Relaxed point defects in CdSO4 (Cmcm)

Each is one defect in a periodic cell, named by the atoms that it adds and removes. Nearby atoms may have rearranged, and its site needn't be the most stable one. Unless it was free, the lattice is the bulk crystal's, which may come from another functional.

F in place of one O atom (Cd16FO63S16, charge -1), loosely relaxed in r2SCAN:
96
Lattice="0 8.2242 -7.1775 0 8.2242 7.1775 10.6912 0 -7.1775" pbc="T T T"
O 9.203 7.9 -12.656
O 10.676 10.016 -12.057
S 10.69 11.434 -11.54
O 10.689 6.096 -10.328
O 8.124 10.261 -10.164
O 9.471 4.458 -9.098
S 10.69 5.317 -9.102
O 3.883 8.438 -9.061
O 6.808 8.558 -9.072
O 9.233 8.48 -9.013
S 8.043 9.394 -8.996
O 9.474 12.745 -8.804
O 10.688 6.09 -7.863
O 5.42 6.087 -7.711
O 8.042 10.107 -7.722
Cd 5.335 8.269 -7.259
Cd 10.69 0.471 -7.097
Cd 8.005 12.272 -7.111
Cd 8.597 3.88 -7.048
O 2.749 6.238 -6.65
O 5.387 10.399 -6.633
O 7.932 14.458 -6.649
O 8.08 6.094 -6.502
O 1.494 7.916 -5.478
O 6.826 7.906 -5.519
S 5.394 2.933 -5.391
O 6.629 3.754 -5.398
S 8.035 7.03 -5.396
S 2.702 7.055 -5.449
O 3.914 7.944 -5.444
O 9.251 7.908 -5.437
S 5.297 11.158 -5.393
O 4.064 11.983 -5.401
S 7.988 15.275 -5.448
O 4.203 3.855 -5.349
O 9.478 12.046 -5.318
O 6.49 12.077 -5.348
O 9.476 3.912 -5.002
O 5.365 2.11 -4.183
O 2.703 6.298 -4.201
O 5.32 10.336 -4.184
O 7.98 14.521 -4.198
O 7.979 6.415 -4.069
O 10.689 10.341 -4.144
Cd 5.378 8.128 -3.672
Cd 0.003 8.231 -3.656
Cd 2.774 4.138 -3.573
Cd 7.919 12.362 -3.573
Cd 7.848 4.264 -3.47
Cd 2.846 12.484 -3.47
O 2.69 1.947 -3.03
O 5.305 5.97 -2.981
O 7.998 10.172 -3.032
O 2.562 10.256 -2.989
O 5.382 14.193 -2.979
O 1.221 4.462 -1.921
O 6.809 8.44 -1.881
O 3.886 8.56 -1.895
S 2.695 1.127 -1.828
O 1.461 8.474 -1.833
O 9.237 8.526 -1.802
S 2.648 9.392 -1.819
S 7.999 9.352 -1.831
O 4.056 4.371 -1.691
O 6.478 4.353 -1.671
S 5.255 5.235 -1.71
O 4.215 12.571 -1.67
O 6.638 12.598 -1.689
S 5.436 13.457 -1.708
S 0 13.626 -1.669
O 1.22 12.748 -1.627
O 2.779 1.874 -0.574
O 7.917 10.099 -0.576
O 5.266 6.089 -0.536
O 2.648 10.107 -0.547
O 0 14.533 -0.542
F 0.002 2.675 -0.2
Cd 5.358 8.269 -0.08
Cd 0.001 8.256 -0.029
Cd 2.098 3.88 0.127
Cd 2.688 12.274 0.066
O 5.304 10.4 0.545
O -0.001 10.42 0.586
O 2.605 6.093 0.673
O 1.446 7.913 1.74
O 3.871 7.895 1.661
O 6.784 7.952 1.734
S 2.656 7.027 1.781
S 0 11.171 1.839
O 1.216 12.042 1.86
O 1.222 3.893 2.175
O 2.704 6.41 3.107
Cd 5.317 8.126 3.506
Cd 0.003 8.173 3.589
O 0 6.056 4.194
O 1.456 8.525 5.379

F in place of one O atom (Cd16FO63S16, atomic moments summing to 0.7 μB), loosely relaxed in r2SCAN:
96
Lattice="0 8.2242 -7.1775 0 8.2242 7.1775 10.6912 0 -7.1775" pbc="T T T"
O 9.213 7.949 -12.624
Cd 10.677 8.059 -10.812
O 8.119 10.268 -10.19
O 6.809 8.574 -9.077
O 9.498 4.36 -9.02
O 3.862 8.48 -9.014
O 9.233 8.49 -9.03
S 8.048 9.409 -9.014
O 9.512 12.685 -8.904
O 5.43 6.096 -7.686
O 8.046 10.134 -7.748
Cd 5.35 8.284 -7.257
Cd 10.653 0.327 -7.192
F 10.357 2.48 -7.117
Cd 8.414 3.809 -7.076
Cd 8.089 12.3 -7.126
O 2.696 6.26 -6.658
O 5.349 10.437 -6.655
O 10.68 10.407 -6.587
O 7.978 14.491 -6.643
O 8.071 6.054 -6.52
S 2.662 7.082 -5.461
O 1.434 7.931 -5.473
O 6.808 7.858 -5.517
O 9.232 7.886 -5.471
O 3.86 7.987 -5.473
S 5.374 2.951 -5.37
O 6.646 3.738 -5.402
S 8.027 6.993 -5.415
S 5.346 11.176 -5.399
O 6.564 12.042 -5.357
O 4.139 12.07 -5.385
S 8.002 15.297 -5.431
O 4.217 3.906 -5.313
O 9.504 12.071 -5.326
O 9.529 4 -5.004
O 0.003 10.101 -4.546
O 5.36 2.14 -4.156
O 2.685 6.331 -4.207
O 5.314 10.346 -4.203
O 8.019 14.527 -4.19
O 8.004 6.373 -4.089
O 10.689 10.366 -4.134
Cd 5.313 8.121 -3.706
Cd 2.706 4.164 -3.571
Cd 10.644 8.181 -3.627
Cd 7.99 12.357 -3.557
Cd 7.787 4.252 -3.463
Cd 2.948 12.5 -3.452
O 0.059 5.94 -3.099
O 7.937 10.15 -3.057
O 2.688 1.985 -3
O 5.337 5.957 -2.989
O 2.575 10.289 -3.014
O 5.376 14.206 -2.955
O 6.759 8.356 -1.963
O 1.444 8.506 -1.871
O 9.178 8.492 -1.851
O 3.87 8.58 -1.905
S 7.923 9.297 -1.879
S 2.652 1.142 -1.817
O 1.238 4.348 -1.78
S 0.025 5.217 -1.831
S 2.635 9.419 -1.843
S 0.027 13.585 -1.753
O 4.073 4.382 -1.707
S 5.284 5.253 -1.709
O 6.683 12.636 -1.683
O 1.252 12.714 -1.71
S 5.461 13.472 -1.684
O 6.492 4.364 -1.63
O 4.264 12.555 -1.636
O 0 6.058 -0.644
O 7.78 10.006 -0.61
O 2.625 10.134 -0.572
O 0.002 14.469 -0.606
O 2.636 1.864 -0.541
O 5.259 6.109 -0.539
Cd 5.371 8.304 -0.088
Cd 0.009 8.242 -0.046
Cd 2.582 4.013 0.057
Cd 2.709 12.287 0.065
O 2.628 6.199 0.619
O 5.255 10.418 0.571
O 3.883 7.95 1.696
S 2.669 7.08 1.776
O 6.785 7.947 1.753
O 1.455 7.953 1.756
S 0.01 11.171 1.832
O 1.238 12.03 1.839
O 1.294 3.895 2.037
S 0.068 3.324 2.639
O 2.71 6.39 3.065
Cd 5.309 8.152 3.536
O 0.03 6.036 4.125
O 1.434 8.509 5.32
